Relaxed structures from a DFT study of Au at the Σ5 (310)[001] symmetric tilt grain boundary in fcc Cu

They can include metastable forms and reference structures, such as a clean host or a free molecule. Learned potentials proposed many of the starting structures, and made any amorphous part.

A periodic cell (AuCu159), relaxed in r2SCAN with the first 24 atoms held:
160
Lattice="7.1513 5.6536 0 -7.1513 5.6536 0 0 0 23.2678" pbc="T T T"
Cu 0.894 0.896 0
Cu -4.469 4.713 0
Cu -0.894 4.713 0
Cu 2.682 4.714 0
Cu -2.682 6.549 0
Cu 0.894 6.549 0
Cu 4.47 6.549 0
Cu -0.894 10.367 0
Cu -2.681 3.13 1.147
Cu 0.894 3.131 1.147
Cu -2.682 8.784 1.147
Cu 0.894 8.784 1.147
Cu -0.894 1.404 1.563
Cu -4.469 7.059 1.563
Cu -0.894 7.058 1.563
Cu 2.682 7.058 1.563
Cu -0.894 1.404 21.704
Cu -4.469 7.059 21.704
Cu -0.894 7.058 21.704
Cu 2.682 7.058 21.704
Cu -2.681 3.13 22.12
Cu 0.894 3.131 22.12
Cu -2.682 8.784 22.12
Cu 0.894 8.784 22.12
Cu -6.257 5.356 2.094
Cu -2.682 5.356 2.095
Cu 0.893 5.356 2.095
Cu 4.47 5.356 2.094
Cu -4.469 3.695 2.701
Cu -0.895 3.695 2.701
Cu 2.682 3.695 2.697
Cu -0.893 9.348 2.697
Cu 0.892 1.953 3.282
Cu -2.682 7.606 3.284
Cu 0.896 7.606 3.283
Cu 4.47 7.605 3.285
Cu -4.47 5.93 3.821
Cu -0.892 5.93 3.821
Cu 2.684 5.927 3.82
Cu 6.257 5.927 3.82
Cu -2.681 4.237 4.383
Cu 0.895 4.237 4.379
Cu 4.47 4.237 4.378
Cu 0.894 9.89 4.379
Cu -0.896 2.535 4.96
Cu 2.682 2.54 4.956
Cu -0.891 8.193 4.956
Cu 2.687 8.189 4.96
Cu 0.887 0.836 5.522
Cu -2.681 6.491 5.525
Cu 0.903 6.49 5.522
Cu 4.471 6.486 5.53
Cu -4.47 4.799 6.077
Cu -0.889 4.799 6.076
Cu 2.688 4.803 6.083
Cu -0.895 10.457 6.083
Cu -2.681 3.096 6.649
Cu 0.89 3.107 6.639
Cu -2.68 8.774 6.631
Cu 0.901 8.761 6.639
Cu -0.9 1.404 7.23
Cu -4.499 7.052 7.199
Cu -0.859 7.051 7.199
Cu 2.694 7.057 7.23
Cu -2.679 5.325 7.773
Cu -6.262 5.371 7.785
Cu 0.904 5.37 7.785
Cu 4.473 5.373 7.812
Cu -4.467 3.692 8.335
Cu -0.889 3.692 8.335
Cu 2.653 3.723 8.347
Cu -0.857 9.375 8.347
Cu 0.874 1.966 8.894
Cu 0.921 7.618 8.895
Cu 4.473 7.617 8.936
Au -2.678 7.595 9.015
Cu -4.549 5.926 9.546
Cu -0.809 5.925 9.546
Cu 2.678 5.962 9.542
Cu 6.269 5.962 9.542
Cu -2.678 4.265 10.069
Cu 0.889 4.263 10.073
Cu 4.474 4.31 10.126
Cu 0.907 9.916 10.072
Cu -0.881 2.535 10.496
Cu 2.677 8.188 10.497
Cu 2.549 2.537 10.55
Cu -0.754 8.189 10.55
Cu 4.474 6.598 11.633
Cu 0.888 0.946 11.707
Cu -4.461 4.764 11.652
Cu -0.894 4.765 11.652
Cu 2.667 4.776 11.655
Cu -2.678 6.601 11.748
Cu 0.907 6.599 11.707
Cu -0.869 10.428 11.655
Cu -0.901 2.528 12.795
Cu 2.695 2.543 12.827
Cu -0.897 8.196 12.827
Cu 2.698 8.181 12.795
Cu -2.677 4.256 13.218
Cu 0.892 4.253 13.222
Cu 4.475 4.268 13.208
Cu 0.905 9.905 13.222
Cu -4.465 5.957 13.753
Cu -0.892 5.957 13.754
Cu 2.685 5.956 13.758
Cu 6.262 5.957 13.757
Cu 0.894 1.964 14.357
Cu -2.677 7.621 14.37
Cu 0.904 7.617 14.357
Cu 4.474 7.615 14.361
Cu -4.463 3.701 14.942
Cu -0.893 3.701 14.942
Cu 2.686 3.71 14.953
Cu -0.891 9.364 14.953
Cu -6.251 5.38 15.479
Cu -2.678 5.379 15.481
Cu 0.895 5.38 15.48
Cu 4.473 5.38 15.481
Cu -0.891 1.415 16.043
Cu -4.468 7.071 16.042
Cu -0.889 7.072 16.042
Cu 2.685 7.069 16.043
Cu -2.679 3.114 16.622
Cu 0.895 3.115 16.62
Cu -2.679 8.77 16.627
Cu 0.899 8.768 16.62
Cu -4.467 4.815 17.187
Cu -0.892 4.815 17.187
Cu 2.683 4.816 17.191
Cu -0.89 10.469 17.191
Cu 0.897 0.847 17.739
Cu -2.679 6.501 17.738
Cu 0.896 6.501 17.739
Cu 4.472 6.5 17.74
Cu -0.892 2.546 18.306
Cu 2.682 2.547 18.306
Cu -0.891 8.201 18.306
Cu 2.683 8.2 18.306
Cu -2.68 4.245 18.885
Cu 0.894 4.245 18.885
Cu 4.471 4.246 18.887
Cu 0.896 9.899 18.885
Cu -4.468 5.936 19.446
Cu -0.893 5.936 19.446
Cu 2.682 5.936 19.448
Cu 6.259 5.936 19.448
Cu 0.895 1.958 19.982
Cu -2.681 7.612 19.981
Cu 0.895 7.612 19.982
Cu 4.471 7.612 19.982
Cu -4.469 3.699 20.569
Cu -0.894 3.699 20.568
Cu 2.681 3.699 20.568
Cu -0.894 9.353 20.568
Cu -6.256 5.359 21.172
Cu -2.681 5.359 21.171
Cu 0.895 5.359 21.171
Cu 4.471 5.358 21.172

A slab (AuCu160), relaxed in r2SCAN with the first 24 atoms held:
161
Lattice="7.1513 5.6536 0 -7.1513 5.6536 0 0 0 35.08" pbc="T T F"
Cu -0.896 1.426 16.55
Cu -4.472 7.081 16.55
Cu -0.896 7.08 16.55
Cu 2.679 7.08 16.55
Cu -2.684 3.153 16.962
Cu 0.891 3.153 16.962
Cu -2.684 8.807 16.962
Cu 0.891 8.807 16.962
Cu 0.891 0.918 18.105
Cu -4.472 4.739 18.09
Cu -0.896 4.739 18.09
Cu 2.679 4.74 18.09
Cu -2.684 6.572 18.105
Cu 0.891 6.572 18.105
Cu 4.467 6.572 18.105
Cu -0.896 10.393 18.09
Cu -2.684 3.146 19.253
Cu 0.891 3.147 19.253
Cu -2.684 8.8 19.253
Cu 0.891 8.8 19.253
Cu -0.896 1.416 19.671
Cu -4.472 7.071 19.671
Cu -0.896 7.07 19.671
Cu 2.679 7.07 19.671
Cu -4.465 4.874 6.498
Cu -0.889 4.875 6.497
Cu 2.686 4.874 6.496
Cu -0.889 10.527 6.497
Cu 0.898 0.874 7.001
Cu -2.677 6.528 7.001
Cu 0.899 6.527 7
Cu 4.474 6.527 7.001
Cu -0.889 2.561 7.477
Cu 2.686 2.561 7.477
Cu -0.889 8.214 7.477
Cu 2.686 8.214 7.478
Cu -2.677 4.227 8.012
Cu 0.898 4.227 8.012
Cu 4.474 4.227 8.012
Cu 0.898 9.88 8.013
Cu -4.466 5.982 8.636
Cu -0.89 5.982 8.636
Cu 2.686 5.981 8.636
Cu 6.261 5.981 8.636
Cu 0.897 2.028 9.193
Cu -2.679 7.682 9.193
Cu 0.897 7.681 9.194
Cu 4.473 7.682 9.193
Cu -4.467 3.71 9.75
Cu -0.891 3.71 9.75
Cu 2.684 3.71 9.75
Cu -0.892 9.364 9.75
Cu -6.255 5.393 10.313
Cu -2.679 5.393 10.312
Cu 0.896 5.393 10.311
Cu 4.472 5.393 10.312
Cu -0.891 1.437 10.884
Cu -4.467 7.091 10.885
Cu -0.892 7.09 10.884
Cu 2.685 7.09 10.884
Cu -2.68 3.133 11.454
Cu 0.896 3.133 11.454
Cu -2.68 8.787 11.454
Cu 0.896 8.786 11.454
Cu -4.467 4.827 12.018
Cu -0.892 4.827 12.017
Cu 2.684 4.827 12.017
Cu -0.892 10.481 12.018
Cu 0.895 0.863 12.579
Cu -2.68 6.516 12.578
Cu 0.895 6.516 12.577
Cu 4.471 6.516 12.578
Cu -0.893 2.563 13.146
Cu 2.682 2.563 13.146
Cu -0.893 8.216 13.144
Cu 2.683 8.216 13.144
Cu -2.682 4.261 13.719
Cu 0.893 4.261 13.719
Cu 4.468 4.261 13.719
Cu 0.893 9.915 13.718
Cu -4.471 5.954 14.285
Cu -0.895 5.954 14.285
Cu 2.68 5.954 14.284
Cu 6.256 5.955 14.284
Cu 0.892 1.977 14.825
Cu -2.683 7.63 14.825
Cu 0.892 7.63 14.824
Cu 4.467 7.631 14.824
Cu -4.472 3.718 15.404
Cu -0.896 3.718 15.405
Cu 2.679 3.718 15.405
Cu -0.896 9.371 15.403
Cu -6.259 5.379 16.005
Cu -2.684 5.379 16.006
Cu 0.893 5.379 16.006
Cu 4.468 5.379 16.006
Cu -6.26 5.373 20.201
Cu -2.685 5.372 20.199
Cu 0.891 5.373 20.202
Cu 4.467 5.372 20.199
Cu -4.473 3.711 20.803
Cu -0.896 3.711 20.803
Cu 2.679 3.712 20.802
Cu -0.896 9.365 20.802
Cu 0.893 1.97 21.389
Cu -2.683 7.623 21.392
Cu 0.892 7.623 21.393
Cu 4.468 7.623 21.393
Cu -4.469 5.945 21.932
Cu -0.895 5.944 21.931
Cu 2.682 5.944 21.931
Cu 6.256 5.944 21.932
Cu -2.681 4.254 22.485
Cu 0.894 4.255 22.49
Cu 4.47 4.254 22.486
Cu 0.894 9.909 22.49
Cu -0.893 2.559 23.067
Cu 2.683 2.56 23.067
Cu -0.893 8.211 23.067
Cu 2.681 8.212 23.068
Cu 0.894 0.861 23.629
Cu -2.682 6.514 23.637
Cu 0.894 6.511 23.638
Cu 4.47 6.513 23.638
Cu -4.468 4.819 24.193
Cu -0.897 4.823 24.195
Cu 2.684 4.824 24.195
Cu -0.896 10.472 24.193
Cu -2.684 3.127 24.759
Cu 0.894 3.132 24.759
Cu -2.681 8.781 24.759
Cu 0.893 8.777 24.765
Cu -0.893 1.436 25.334
Cu -4.469 7.089 25.334
Cu -0.892 7.092 25.334
Cu 2.68 7.092 25.333
Cu -6.257 5.399 25.878
Cu -2.686 5.411 25.893
Cu 0.894 5.413 25.899
Cu 4.475 5.41 25.894
Cu -4.477 3.712 26.447
Cu -0.895 3.717 26.446
Cu 2.687 3.717 26.447
Cu -0.883 9.365 26.448
Cu 0.897 2.008 27.004
Cu -2.68 7.622 27.053
Cu 0.896 7.621 27.079
Cu 4.472 7.621 27.053
Cu -4.419 5.928 27.621
Cu -0.9 5.949 27.606
Cu 2.691 5.949 27.606
Cu 6.21 5.928 27.621
Cu -2.662 4.243 28.085
Cu 4.455 4.243 28.085
Cu 0.896 4.282 28.094
Cu 0.896 9.896 28.142
Cu -0.908 2.606 28.623
Cu 2.7 2.607 28.623
Cu -0.909 8.251 28.59
Cu 2.701 8.251 28.588
Au 0.896 0.901 29.351

A slab (AuCu159), relaxed in r2SCAN with the first 24 atoms held:
160
Lattice="7.1513 5.6536 0 -7.1513 5.6536 0 0 0 35.08" pbc="T T F"
Cu -0.896 1.426 16.55
Cu -4.472 7.081 16.55
Cu -0.896 7.08 16.55
Cu 2.679 7.08 16.55
Cu -2.684 3.153 16.962
Cu 0.891 3.153 16.962
Cu -2.684 8.807 16.962
Cu 0.891 8.807 16.962
Cu 0.891 0.918 18.105
Cu -4.472 4.739 18.09
Cu -0.896 4.739 18.09
Cu 2.679 4.74 18.09
Cu -2.684 6.572 18.105
Cu 0.891 6.572 18.105
Cu 4.467 6.572 18.105
Cu -0.896 10.393 18.09
Cu -2.684 3.146 19.253
Cu 0.891 3.147 19.253
Cu -2.684 8.8 19.253
Cu 0.891 8.8 19.253
Cu -0.896 1.416 19.671
Cu -4.472 7.071 19.671
Cu -0.896 7.07 19.671
Cu 2.679 7.07 19.671
Cu -4.465 4.874 6.498
Cu -0.889 4.874 6.497
Cu 2.686 4.875 6.498
Cu -0.889 10.528 6.497
Cu 0.899 0.874 7.001
Cu -2.677 6.528 7.001
Cu 0.899 6.528 7.001
Cu 4.475 6.528 7.001
Cu -0.889 2.561 7.478
Cu 2.686 2.561 7.478
Cu -0.889 8.215 7.478
Cu 2.687 8.215 7.478
Cu -2.677 4.227 8.013
Cu 0.898 4.227 8.013
Cu 4.475 4.227 8.013
Cu 0.899 9.881 8.013
Cu -4.466 5.982 8.636
Cu -0.89 5.982 8.636
Cu 2.686 5.982 8.636
Cu 6.261 5.982 8.636
Cu 0.897 2.029 9.194
Cu -2.678 7.682 9.194
Cu 0.897 7.682 9.194
Cu 4.473 7.682 9.194
Cu -4.467 3.71 9.751
Cu -0.891 3.71 9.751
Cu 2.684 3.71 9.751
Cu -0.891 9.364 9.751
Cu -6.255 5.393 10.313
Cu -2.679 5.393 10.312
Cu 0.896 5.393 10.312
Cu 4.472 5.393 10.313
Cu -0.891 1.437 10.884
Cu -4.467 7.09 10.884
Cu -0.891 7.09 10.884
Cu 2.684 7.091 10.885
Cu -2.68 3.133 11.454
Cu 0.896 3.133 11.454
Cu -2.68 8.787 11.454
Cu 0.896 8.787 11.454
Cu -4.468 4.828 12.017
Cu -0.892 4.828 12.018
Cu 2.684 4.828 12.017
Cu -0.892 10.481 12.018
Cu 0.895 0.863 12.579
Cu -2.68 6.516 12.579
Cu 0.895 6.516 12.579
Cu 4.471 6.516 12.578
Cu -0.893 2.563 13.145
Cu 2.683 2.563 13.145
Cu -0.893 8.216 13.145
Cu 2.683 8.216 13.145
Cu -2.683 4.261 13.719
Cu 0.894 4.261 13.718
Cu 4.469 4.261 13.718
Cu 0.894 9.915 13.718
Cu -4.471 5.955 14.284
Cu -0.895 5.955 14.285
Cu 2.68 5.955 14.284
Cu 6.256 5.955 14.285
Cu 0.892 1.978 14.824
Cu -2.683 7.631 14.825
Cu 0.892 7.631 14.825
Cu 4.468 7.631 14.824
Cu -4.472 3.718 15.404
Cu -0.896 3.718 15.403
Cu 2.679 3.718 15.404
Cu -0.896 9.372 15.403
Cu -6.259 5.379 16.005
Cu -2.684 5.38 16.006
Cu 0.892 5.379 16.005
Cu 4.468 5.379 16.005
Cu -6.261 5.373 20.2
Cu -2.685 5.373 20.199
Cu 0.892 5.373 20.2
Cu 4.467 5.373 20.2
Cu -4.472 3.713 20.801
Cu -0.896 3.713 20.8
Cu 2.68 3.713 20.802
Cu -0.896 9.367 20.8
Cu 0.893 1.969 21.393
Cu -2.683 7.624 21.391
Cu 0.893 7.624 21.391
Cu 4.468 7.623 21.394
Cu -4.47 5.945 21.931
Cu -0.894 5.944 21.931
Cu 2.683 5.944 21.931
Cu 6.258 5.945 21.932
Cu -2.682 4.255 22.487
Cu 0.895 4.255 22.487
Cu 4.471 4.255 22.49
Cu 0.894 9.909 22.49
Cu -0.894 2.56 23.064
Cu 2.684 2.561 23.066
Cu -0.893 8.215 23.062
Cu 2.681 8.215 23.067
Cu 0.895 0.86 23.639
Cu -2.682 6.513 23.632
Cu 0.894 6.513 23.632
Cu 4.468 6.513 23.639
Cu -4.469 4.822 24.195
Cu -0.894 4.82 24.191
Cu 2.681 4.822 24.195
Cu -0.894 10.477 24.197
Cu -2.682 3.127 24.761
Cu 0.894 3.127 24.761
Cu -2.678 8.782 24.765
Cu 0.89 8.782 24.765
Cu -0.893 1.445 25.33
Cu -4.466 7.096 25.329
Cu -0.893 7.093 25.325
Cu 2.68 7.096 25.33
Cu -6.257 5.411 25.894
Cu -2.676 5.412 25.89
Cu 0.889 5.412 25.89
Cu 4.471 5.411 25.895
Cu -4.468 3.712 26.442
Cu -0.892 3.713 26.443
Cu 2.684 3.712 26.442
Cu -0.892 9.375 26.448
Cu 0.9 1.959 27.066
Cu -2.688 7.615 27.053
Cu 0.907 7.615 27.053
Cu 4.47 7.613 27.066
Cu -4.461 5.949 27.599
Cu -0.892 5.919 27.616
Cu 2.678 5.949 27.6
Cu 6.26 5.963 27.599
Cu -2.689 4.251 28.08
Cu 0.907 4.252 28.08
Cu 4.44 4.292 28.096
Cu 0.93 9.946 28.096
Cu -0.891 2.612 28.583
Cu 2.682 2.597 28.589
Cu 2.687 8.251 28.589
Au -0.89 8.252 28.815

A slab (AuCu159), relaxed in r2SCAN with the first 24 atoms held:
160
Lattice="7.1513 5.6536 0 -7.1513 5.6536 0 0 0 35.08" pbc="T T F"
Cu -0.896 1.426 16.55
Cu -4.472 7.081 16.55
Cu -0.896 7.08 16.55
Cu 2.679 7.08 16.55
Cu -2.684 3.153 16.962
Cu 0.891 3.153 16.962
Cu -2.684 8.807 16.962
Cu 0.891 8.807 16.962
Cu 0.891 0.918 18.105
Cu -4.472 4.739 18.09
Cu -0.896 4.739 18.09
Cu 2.679 4.74 18.09
Cu -2.684 6.572 18.105
Cu 0.891 6.572 18.105
Cu 4.467 6.572 18.105
Cu -0.896 10.393 18.09
Cu -2.684 3.146 19.253
Cu 0.891 3.147 19.253
Cu -2.684 8.8 19.253
Cu 0.891 8.8 19.253
Cu -0.896 1.416 19.671
Cu -4.472 7.071 19.671
Cu -0.896 7.07 19.671
Cu 2.679 7.07 19.671
Cu -4.539 4.809 6.465
Cu -0.815 4.809 6.464
Cu 2.681 4.896 6.492
Cu -0.884 10.549 6.492
Au -2.678 6.576 6.747
Cu 0.897 0.875 6.997
Cu 0.901 6.529 6.997
Cu 4.475 6.54 7
Cu -0.873 2.549 7.483
Cu 2.646 2.602 7.472
Cu 2.67 8.203 7.484
Cu -0.85 8.255 7.471
Cu -2.677 4.203 7.982
Cu 0.905 4.235 8.034
Cu 4.474 4.242 8.01
Cu 0.892 9.888 8.034
Cu -4.471 5.973 8.623
Cu -0.886 5.973 8.623
Cu 2.687 5.981 8.641
Cu 6.26 5.981 8.641
Cu 0.902 2.024 9.199
Cu -2.679 7.688 9.188
Cu 0.893 7.677 9.199
Cu 4.473 7.684 9.193
Cu -4.462 3.711 9.747
Cu -0.897 3.712 9.748
Cu 2.689 3.711 9.755
Cu -0.896 9.364 9.755
Cu -6.252 5.394 10.317
Cu -2.68 5.389 10.305
Cu 0.893 5.394 10.317
Cu 4.473 5.396 10.317
Cu -0.892 1.439 10.886
Cu -4.461 7.086 10.878
Cu -0.898 7.086 10.878
Cu 2.685 7.092 10.885
Cu -2.68 3.132 11.457
Cu 0.895 3.133 11.453
Cu -2.68 8.786 11.454
Cu 0.895 8.787 11.454
Cu -4.466 4.826 12.018
Cu -0.894 4.826 12.019
Cu 2.683 4.829 12.019
Cu -0.891 10.483 12.019
Cu 0.897 0.863 12.578
Cu -2.681 6.513 12.578
Cu 0.893 6.517 12.578
Cu 4.471 6.517 12.581
Cu -0.892 2.562 13.146
Cu 2.683 2.562 13.142
Cu -0.893 8.215 13.142
Cu 2.682 8.215 13.146
Cu -2.682 4.26 13.721
Cu 0.893 4.261 13.718
Cu 4.469 4.26 13.718
Cu 0.893 9.915 13.719
Cu -4.471 5.954 14.285
Cu -0.895 5.954 14.285
Cu 2.68 5.954 14.285
Cu 6.257 5.954 14.285
Cu 0.893 1.977 14.824
Cu -2.683 7.631 14.824
Cu 0.891 7.631 14.824
Cu 4.468 7.63 14.826
Cu -4.472 3.718 15.404
Cu -0.896 3.718 15.404
Cu 2.68 3.717 15.403
Cu -0.896 9.371 15.403
Cu -6.259 5.379 16.006
Cu -2.683 5.379 16.006
Cu 0.892 5.379 16.006
Cu 4.468 5.379 16.006
Cu -6.26 5.373 20.199
Cu -2.685 5.373 20.199
Cu 0.891 5.373 20.2
Cu 4.467 5.373 20.2
Cu -4.472 3.713 20.801
Cu -0.897 3.713 20.801
Cu 2.679 3.713 20.801
Cu -0.897 9.367 20.801
Cu 0.892 1.97 21.392
Cu -2.683 7.623 21.392
Cu 0.892 7.623 21.392
Cu 4.468 7.623 21.392
Cu -4.47 5.944 21.931
Cu -0.894 5.944 21.931
Cu 2.682 5.944 21.931
Cu 6.257 5.944 21.931
Cu -2.682 4.255 22.487
Cu 0.894 4.255 22.487
Cu 4.469 4.255 22.488
Cu 0.894 9.909 22.487
Cu -0.894 2.56 23.066
Cu 2.682 2.56 23.066
Cu -0.894 8.214 23.066
Cu 2.682 8.214 23.066
Cu 0.893 0.86 23.636
Cu -2.682 6.513 23.636
Cu 0.894 6.513 23.636
Cu 4.469 6.513 23.636
Cu -4.47 4.822 24.195
Cu -0.895 4.822 24.195
Cu 2.681 4.822 24.195
Cu -0.895 10.476 24.195
Cu -2.682 3.127 24.762
Cu 0.893 3.127 24.762
Cu -2.682 8.78 24.762
Cu 0.893 8.781 24.761
Cu -0.894 1.441 25.332
Cu -4.469 7.095 25.332
Cu -0.894 7.095 25.332
Cu 2.682 7.095 25.332
Cu -6.257 5.412 25.892
Cu -2.682 5.412 25.892
Cu 0.894 5.412 25.891
Cu 4.47 5.412 25.891
Cu -4.468 3.712 26.442
Cu -0.893 3.712 26.442
Cu 2.683 3.712 26.442
Cu -0.892 9.366 26.442
Cu 0.896 1.958 27.066
Cu -2.679 7.611 27.066
Cu 0.897 7.611 27.066
Cu 4.472 7.611 27.066
Cu -4.468 5.944 27.606
Cu -0.892 5.944 27.606
Cu 2.684 5.944 27.605
Cu 6.259 5.944 27.605
Cu -2.679 4.256 28.078
Cu 0.897 4.256 28.078
Cu 4.472 4.256 28.078
Cu 0.896 9.91 28.078
Cu -0.892 2.603 28.58
Cu 2.684 2.603 28.58
Cu -0.892 8.257 28.58
Cu 2.684 8.257 28.58

A slab (AuCu159), relaxed in r2SCAN with the first 24 atoms held:
160
Lattice="7.1513 5.6536 0 -7.1513 5.6536 0 0 0 35.08" pbc="T T F"
Cu -0.896 1.426 16.55
Cu -4.472 7.081 16.55
Cu -0.896 7.08 16.55
Cu 2.679 7.08 16.55
Cu -2.684 3.153 16.962
Cu 0.891 3.153 16.962
Cu -2.684 8.807 16.962
Cu 0.891 8.807 16.962
Cu 0.891 0.918 18.105
Cu -4.472 4.739 18.09
Cu -0.896 4.739 18.09
Cu 2.679 4.74 18.09
Cu -2.684 6.572 18.105
Cu 0.891 6.572 18.105
Cu 4.467 6.572 18.105
Cu -0.896 10.393 18.09
Cu -2.684 3.146 19.253
Cu 0.891 3.147 19.253
Cu -2.684 8.8 19.253
Cu 0.891 8.8 19.253
Cu -0.896 1.416 19.671
Cu -4.472 7.071 19.671
Cu -0.896 7.07 19.671
Cu 2.679 7.07 19.671
Cu -4.465 4.874 6.496
Cu -0.889 4.874 6.496
Cu 2.687 4.874 6.496
Cu -0.889 10.528 6.496
Cu 0.899 0.875 6.999
Cu -2.677 6.528 6.999
Cu 0.899 6.528 6.999
Cu 4.474 6.528 6.999
Cu -0.889 2.561 7.476
Cu 2.687 2.561 7.475
Cu -0.889 8.215 7.476
Cu 2.687 8.215 7.476
Cu -2.677 4.227 8.011
Cu 0.899 4.227 8.011
Cu 4.475 4.227 8.011
Cu 0.899 9.881 8.011
Cu -4.466 5.982 8.635
Cu -0.89 5.982 8.635
Cu 2.686 5.982 8.635
Cu 6.261 5.982 8.635
Cu 0.897 2.028 9.193
Cu -2.678 7.682 9.193
Cu 0.898 7.682 9.193
Cu 4.473 7.682 9.193
Cu -4.467 3.71 9.75
Cu -0.891 3.71 9.75
Cu 2.685 3.71 9.75
Cu -0.891 9.364 9.75
Cu -6.255 5.393 10.312
Cu -2.679 5.393 10.312
Cu 0.897 5.393 10.312
Cu 4.472 5.393 10.312
Cu -0.891 1.436 10.884
Cu -4.467 7.09 10.884
Cu -0.891 7.09 10.884
Cu 2.685 7.09 10.884
Cu -2.68 3.133 11.454
Cu 0.896 3.133 11.454
Cu -2.68 8.786 11.454
Cu 0.896 8.786 11.454
Cu -4.468 4.827 12.017
Cu -0.892 4.827 12.017
Cu 2.684 4.827 12.017
Cu -0.892 10.481 12.017
Cu 0.895 0.863 12.578
Cu -2.68 6.516 12.578
Cu 0.895 6.516 12.578
Cu 4.471 6.516 12.578
Cu -0.893 2.562 13.145
Cu 2.683 2.562 13.145
Cu -0.893 8.216 13.144
Cu 2.683 8.216 13.145
Cu -2.682 4.261 13.718
Cu 0.893 4.261 13.718
Cu 4.469 4.261 13.718
Cu 0.894 9.915 13.718
Cu -4.471 5.954 14.284
Cu -0.895 5.954 14.284
Cu 2.68 5.954 14.284
Cu 6.256 5.954 14.284
Cu 0.892 1.977 14.824
Cu -2.683 7.631 14.824
Cu 0.892 7.631 14.824
Cu 4.468 7.631 14.824
Cu -4.472 3.718 15.404
Cu -0.896 3.718 15.404
Cu 2.679 3.718 15.404
Cu -0.896 9.372 15.403
Cu -6.259 5.379 16.006
Cu -2.684 5.379 16.006
Cu 0.892 5.379 16.006
Cu 4.468 5.379 16.006
Cu -6.259 5.372 20.198
Cu -2.684 5.372 20.2
Cu 0.89 5.372 20.2
Cu 4.465 5.373 20.198
Cu -4.471 3.712 20.8
Cu -0.897 3.709 20.803
Cu 2.678 3.712 20.801
Cu -0.896 9.367 20.799
Cu 0.893 1.967 21.392
Cu -2.683 7.623 21.393
Cu 0.892 7.623 21.394
Cu 4.467 7.621 21.392
Cu -4.466 5.943 21.932
Cu -0.894 5.941 21.933
Cu 2.678 5.943 21.933
Cu 6.257 5.944 21.929
Cu -2.679 4.251 22.489
Cu 0.891 4.25 22.489
Cu 4.467 4.257 22.485
Cu 0.897 9.911 22.485
Cu -0.894 2.553 23.069
Cu 2.682 2.559 23.066
Cu -0.894 8.216 23.061
Cu 2.681 8.213 23.066
Cu 0.897 0.859 23.636
Cu -2.676 6.509 23.639
Cu 0.887 6.509 23.639
Cu 4.465 6.512 23.635
Cu -4.463 4.819 24.195
Cu -0.894 4.813 24.202
Cu 2.673 4.819 24.195
Cu -0.895 10.481 24.188
Cu -2.68 3.119 24.769
Cu 0.891 3.119 24.769
Cu -2.679 8.786 24.754
Cu 0.89 8.786 24.754
Cu -0.894 1.429 25.341
Cu -4.458 7.093 25.329
Cu -0.894 7.1 25.323
Cu 2.67 7.092 25.329
Cu -6.246 5.414 25.885
Cu -2.679 5.4 25.899
Cu 0.89 5.4 25.9
Cu 4.459 5.414 25.885
Cu -4.469 3.703 26.441
Cu 2.684 3.704 26.441
Cu -0.892 9.396 26.435
Cu -0.893 3.676 26.454
Cu -2.67 7.663 27.049
Cu 0.888 7.662 27.049
Cu 0.909 1.935 27.081
Cu 4.46 7.589 27.081
Cu 6.259 5.939 27.622
Cu -4.44 5.951 27.597
Cu 2.656 5.951 27.598
Au -0.892 5.934 27.875
Cu -2.745 4.188 28.123
Cu 0.962 4.188 28.124
Cu 4.441 4.301 28.087
Cu 0.928 9.954 28.086
Cu -0.892 2.587 28.596
Cu 2.722 2.574 28.596
Cu 2.646 8.228 28.595
Cu -0.891 8.398 28.625
